Relaxed crystal structures

CrBrCl2 (C2/m), relaxed in r2SCAN+U+rVV10:
{"group": "C2/m", "cell": {"a": 6.014, "b": 10.738, "c": 6.15, "beta": 107.14}, "sites": [["Cr", "4g", 0, 0.1697, 0], ["Br", "4i", 0.2271, 0, 0.2457], ["Cl", "8j", 0.2467, 0.3209, 0.2271]]}

TlCrCl3 (C2/c), relaxed in r2SCAN+U+rVV10:
{"group": "C2/c", "cell": {"a": 6.876, "b": 11.734, "c": 6.244, "beta": 94.42}, "sites": [["Cr", "4a", 0, 0, 0], ["Tl", "4e", 0, 0.6632, 0.25], ["Cl", "4e", 0, 0.1583, 0.25], ["Cl", "8f", 0.2559, 0.9154, 0.3188]]}

KCrCl3 (C2/c), relaxed in r2SCAN+U+rVV10:
{"group": "C2/c", "cell": {"a": 6.824, "b": 11.704, "c": 6.318, "beta": 96.75}, "sites": [["Cr", "4a", 0, 0, 0], ["K", "4e", 0, 0.6699, 0.25], ["Cl", "4e", 0, 0.1581, 0.25], ["Cl", "8f", 0.2562, 0.9137, 0.3305]]}

K3CrCl5 (C2/c), relaxed in r2SCAN+U+rVV10:
{"group": "C2/c", "cell": {"a": 15.137, "b": 8.588, "c": 7.238, "beta": 90.6}, "sites": [["Cr", "4a", 0, 0, 0], ["K", "4e", 0, 0.5699, 0.25], ["K", "8f", 0.2116, 0.2008, 0.2326], ["Cl", "4e", 0, 0.1928, 0.25], ["Cl", "8f", 0.1118, 0.8758, 0.3332], ["Cl", "8f", 0.3373, -0.0279, 0.002]]}

K3CrCl5 (Cmcm), relaxed in r2SCAN+U+rVV10:
{"group": "Cmcm", "cell": {"a": 15.011, "b": 8.83, "c": 6.869}, "sites": [["Cr", "4a", 0, 0, 0], ["K", "4c", 0, 0.584, 0.25], ["K", "8g", 0.2092, 0.2169, 0.25], ["Cl", "4c", 0, 0.2356, 0.25], ["Cl", "8g", 0.106, 0.9045, 0.25], ["Cl", "8e", 0.3289, 0, 0]]}

Tl3CrCl5 (C2/c), relaxed in r2SCAN+U+rVV10:
{"group": "C2/c", "cell": {"a": 15.62, "b": 8.863, "c": 6.994, "beta": 89.66}, "sites": [["Cr", "4a", 0, 0, 0], ["Tl", "4e", 0, 0.5693, 0.25], ["Tl", "8f", 0.2155, 0.1938, 0.2301], ["Cl", "4e", 0, 0.1941, 0.25], ["Cl", "8f", 0.1076, 0.8805, 0.3128], ["Cl", "8f", 0.3353, -0.0365, 0.005]]}

Tl3CrBr3Cl2 (C2/c), relaxed in r2SCAN+U+rVV10:
{"group": "C2/c", "cell": {"a": 15.935, "b": 9.325, "c": 7.013, "beta": 88.91}, "sites": [["Cr", "4a", 0, 0, 0], ["Tl", "4e", 0, 0.5686, 0.25], ["Tl", "8f", 0.2217, 0.1753, 0.2366], ["Br", "4e", 0, 0.2042, 0.25], ["Br", "8f", 0.1119, 0.8781, 0.2952], ["Cl", "8f", 0.3371, -0.0381, 0.0157]]}

Tl3CrBr4Cl (C2/c), relaxed in r2SCAN+U+rVV10:
{"group": "C2/c", "cell": {"a": 16.242, "b": 9.083, "c": 7.303, "beta": 89.47}, "sites": [["Cr", "4a", 0, 0, 0], ["Tl", "4e", 0, 0.5583, 0.25], ["Tl", "8f", 0.2108, 0.192, 0.2271], ["Cl", "4e", 0, 0.1814, 0.25], ["Br", "8f", 0.1098, 0.8702, 0.3133], ["Br", "8f", 0.3348, -0.0393, 0.0042]]}

Tl3CrBrCl4 (C2/c), relaxed in r2SCAN+U+rVV10:
{"group": "C2/c", "cell": {"a": 15.581, "b": 9.068, "c": 6.992, "beta": 89.7}, "sites": [["Cr", "4a", 0, 0, 0], ["Tl", "4e", 0, 0.5822, 0.25], ["Tl", "8f", 0.2199, 0.1914, 0.2306], ["Br", "4e", 0, 0.2122, 0.25], ["Cl", "8f", 0.1083, 0.8894, 0.307], ["Cl", "8f", 0.3358, -0.0353, 0.0073]]}

Tl3CrBrCl4 (C2), relaxed in r2SCAN+U+rVV10:
{"group": "C2", "cell": {"a": 15.778, "b": 8.9, "c": 7.141, "beta": 89.91}, "sites": [["Cr", "4c", 0.0001, 0, 0.75], ["Tl", "2a", 0, 0.5716, 0], ["Tl", "2b", 0, 0.4285, 0.5], ["Tl", "4c", 0.2145, 0.1886, 0.9812], ["Tl", "4c", 0.2119, 0.7983, 0.4699], ["Cl", "2a", 0, 0.1897, 0], ["Cl", "2b", 0, 0.8097, 0.5], ["Cl", "4c", 0.1067, 0.8795, 0.0702], ["Cl", "4c", 0.1068, 0.12, 0.5707], ["Br", "4c", 0.3348, 0.9607, 0.7527], ["Cl", "4c", 0.3362, 0.044, 0.2549]]}

Tl3CrBrCl4 (I4/mcm), relaxed in r2SCAN+U+rVV10:
{"group": "I4/mcm", "cell": {"a": 8.636, "c": 13.708}, "sites": [["Tl", "4a", 0, 0, 0.25], ["Tl", "8h", 0.6533, 0.1533, 0], ["Cr", "4b", 0, 0.5, 0.25], ["Br", "4c", 0, 0, 0], ["Cl", "16l", 0.1611, 0.6611, 0.1571]]}

Tl3CrBrCl4 (P4/mbm), relaxed in r2SCAN+U+rVV10:
{"group": "P4/mbm", "cell": {"a": 8.147, "c": 7.803}, "sites": [["Tl", "2a", 0, 0, 0], ["Tl", "4h", 0.3508, 0.8508, 0.5], ["Cr", "2d", 0, 0.5, 0], ["Br", "2b", 0, 0, 0.5], ["Cl", "8k", 0.1492, 0.6492, 0.2064]]}
